Relaxed surfaces of Al2O3 (R-3c)

Miller indices refer to the conventional cell with roughly a = 4.8 Å, c = 13.0 Å. A slab's termination, or an adsorbate's site, needn't be the most stable one. Unless it was free, the lattice is the bulk crystal's, which may come from another functional.

A (0001) slab with H added as an adsorbate (Al24HO36, net moment 1 μB), relaxed in RPBE with the first 33 atoms held:
61
Lattice="0 8.3878 0 -7.2641 4.1939 0 0 0 22.2411" pbc="T T F"
Al 0 0 6.487
Al -2.421 4.194 6.487
Al -4.843 8.388 6.487
O -0.892 1.461 6.568
O -3.24 2.691 6.568
O -5.553 4.236 6.568
O -0.71 4.236 6.568
O -3.313 5.654 6.568
O -5.662 6.885 6.568
O -0.819 6.885 6.568
O -3.132 8.43 6.568
O -5.735 9.848 6.568
Al -4.843 2.796 7.439
Al 0 2.796 7.439
Al -2.421 6.99 7.439
Al -2.421 1.398 7.727
Al -4.843 5.592 7.727
Al 0 5.592 7.727
O -1.509 2.808 8.75
O -4.077 4.097 8.75
O -6.52 5.677 8.75
O -1.678 5.677 8.75
O -3.931 7.002 8.75
O -6.499 8.291 8.75
O -1.656 8.291 8.75
O -4.099 9.871 8.75
O -6.352 11.196 8.75
Al 0 0 9.666
Al -2.421 4.194 9.666
Al -4.843 8.388 9.666
Al -4.843 2.796 10.075
Al 0 2.796 10.075
Al -2.421 6.99 10.075
O -0.753 1.296 10.957
O -3.187 2.894 10.987
O -5.756 4.18 10.987
O -0.922 4.198 10.957
O -3.17 5.509 10.989
O -5.589 7.088 10.957
O -0.765 7.081 10.989
O -3.329 8.378 10.989
O -5.585 9.7 10.987
Al -2.405 1.401 12.008
Al -4.853 5.604 12.008
Al -0.006 5.576 12.007
Al -2.418 4.198 12.296
Al -4.839 8.383 12.296
Al -0.005 8.387 12.296
O -1.657 2.759 13.102
O -6.404 5.573 13.101
O -6.467 8.443 13.1
O -4.027 4.301 13.17
O -1.529 5.528 13.172
O -4.132 6.948 13.172
O -1.601 8.492 13.172
O -3.947 9.725 13.171
O -6.553 11.137 13.17
Al -4.842 2.796 13.253
Al -2.421 6.989 13.261
Al 0 2.796 13.724
H -7.261 6.992 15.385

A (0001) slab with H added as an adsorbate (Al24HO36, net moment 1 μB), relaxed in RPBE with the first 33 atoms held:
61
Lattice="0 8.3878 0 -7.2641 4.1939 0 0 0 22.2411" pbc="T T F"
Al 0 0 6.487
Al -2.421 4.194 6.487
Al -4.843 8.388 6.487
O -0.892 1.461 6.568
O -3.24 2.691 6.568
O -5.553 4.236 6.568
O -0.71 4.236 6.568
O -3.313 5.654 6.568
O -5.662 6.885 6.568
O -0.819 6.885 6.568
O -3.132 8.43 6.568
O -5.735 9.848 6.568
Al -4.843 2.796 7.439
Al 0 2.796 7.439
Al -2.421 6.99 7.439
Al -2.421 1.398 7.727
Al -4.843 5.592 7.727
Al 0 5.592 7.727
O -1.509 2.808 8.75
O -4.077 4.097 8.75
O -6.52 5.677 8.75
O -1.678 5.677 8.75
O -3.931 7.002 8.75
O -6.499 8.291 8.75
O -1.656 8.291 8.75
O -4.099 9.871 8.75
O -6.352 11.196 8.75
Al 0 0 9.666
Al -2.421 4.194 9.666
Al -4.843 8.388 9.666
Al -4.843 2.796 10.075
Al 0 2.796 10.075
Al -2.421 6.99 10.075
O -0.955 4.18 10.938
O -5.578 7.12 10.923
O -0.726 1.27 10.951
O -5.692 4.156 11.023
O -3.181 5.474 11.005
O -0.767 7.066 10.999
O -3.321 8.355 11.003
O -3.293 2.879 11.142
O -5.557 9.767 11.057
Al -4.893 5.666 11.92
Al -0.006 5.557 12.076
Al -2.356 9.742 12.102
Al -2.298 4.136 12.31
Al -7.235 4.218 12.342
Al -4.853 8.32 12.361
Al -4.839 11.036 12.756
O -1.621 2.717 13.142
O -6.332 5.569 13.107
O -6.476 8.415 13.108
O -6.522 11.13 13.14
O -4.017 4.202 13.237
O -1.539 5.5 13.207
O -4.1 6.866 13.168
Al -2.389 6.983 13.225
O -1.556 8.467 13.217
O -3.919 9.645 13.189
Al -7.226 6.958 13.892
H -4.167 4.573 14.122
